Relaxed structures from a DFT study of the aqueous cleavage of the Si-N bond of Si(NH2)3-N(SiH3)2 (a cluster model of silicon nitride) by F⁻; 3 further explicit waters

They can include metastable forms and fragments. Learned potentials proposed many of the starting structures.

The reactants' complex (1 F, 18 H, 4 N, 3 O and 3 Si atoms, charge -1, singlet), relaxed in B3LYP-D4 in a continuum of water:
29
pbc="F F F"
N -0.608 -1.781 0.725
Si -0.655 -0.142 0.17
N 0.858 0.64 0.101
N -1.256 -0.271 -1.449
N -1.633 0.844 1.236
Si -2.661 0.071 2.405
Si -1.571 2.574 1.048
F 2.894 -0.769 -1.577
O 1.843 -2.905 -0.428
O 4.573 1.009 -0.746
O 0.901 -0.763 -3.305
H -1.379 -2.406 0.486
H -0.321 -1.958 1.688
H 1.254 1.04 0.949
H 1.593 0.248 -0.495
H -1.561 0.603 -1.88
H -1.978 -0.974 -1.611
H -3.581 -0.905 1.765
H -3.472 1.112 3.083
H -1.883 -0.657 3.44
H -0.405 3.181 1.742
H -2.803 3.178 1.613
H -1.481 2.926 -0.391
H 0.995 -2.56 -0.065
H 2.267 -2.115 -0.85
H 4.32 1.837 -1.18
H 3.92 0.333 -1.085
H 1.688 -0.755 -2.703
H 0.14 -0.635 -2.688

The products' complex (1 F, 18 H, 4 N, 3 O and 3 Si atoms, charge -1, singlet), relaxed in B3LYP-D4 in a continuum of water:
29
pbc="F F F"
N -1.514 2.353 -1.172
Si -1.294 0.607 -0.969
N -0.598 1.122 1.004
N -2.519 -0.311 -0.136
N 0.784 -1.942 0.643
Si -0.43 -3.135 0.881
Si 2.3 -1.75 1.428
F -2.034 0.291 -2.503
O 0.164 -0.009 -1.286
O 2.305 1.244 -0.728
O 0.99 3.506 -1.718
H -2.166 2.602 -1.914
H 0.555 -1.226 -0.094
H 0.197 1.762 0.942
H -1.286 1.553 1.626
H -2.397 -0.637 0.818
H -3.058 -0.983 -0.675
H 0.186 -4.35 1.478
H -1.063 -3.498 -0.413
H -1.524 -2.711 1.8
H 3.434 -1.718 0.465
H 2.499 -2.895 2.354
H 2.38 -0.496 2.228
H 1.585 2.785 -1.409
H 0.082 3.118 -1.566
H 1.439 0.718 -0.95
H -0.252 0.28 1.472
H -1.764 2.89 -0.343
H 2.999 0.834 -1.263

An intermediate (1 F, 18 H, 4 N, 3 O and 3 Si atoms, charge -1, singlet), relaxed in B3LYP-D4 in a continuum of water:
29
pbc="F F F"
N 0.274 0.714 -1.584
Si 0.331 -0.083 -0.008
N -0.368 0.607 1.468
N -1.221 -0.991 -0.373
N 1.427 -1.486 0.208
Si 2.959 -1.208 0.969
Si 0.967 -3.051 -0.351
F 1.758 0.973 0.339
O -1.392 2.967 -1.468
O -3.259 0.842 -0.805
O -1.219 3.221 1.305
H 1.162 1.065 -1.938
H -0.213 0.221 -2.331
H -1.159 0.1 1.865
H 0.306 0.792 2.21
H -1.557 -1.621 0.356
H -1.267 -1.504 -1.254
H 3.981 -0.531 0.128
H 2.859 -0.496 2.269
H 3.543 -2.543 1.296
H -0.092 -3.707 0.465
H 2.151 -3.951 -0.315
H 0.488 -3.037 -1.759
H -1.359 3.207 -0.515
H -0.762 2.192 -1.525
H -2.531 0.171 -0.624
H -0.94 2.252 1.353
H -2.103 3.245 1.7
H -2.764 1.639 -1.081
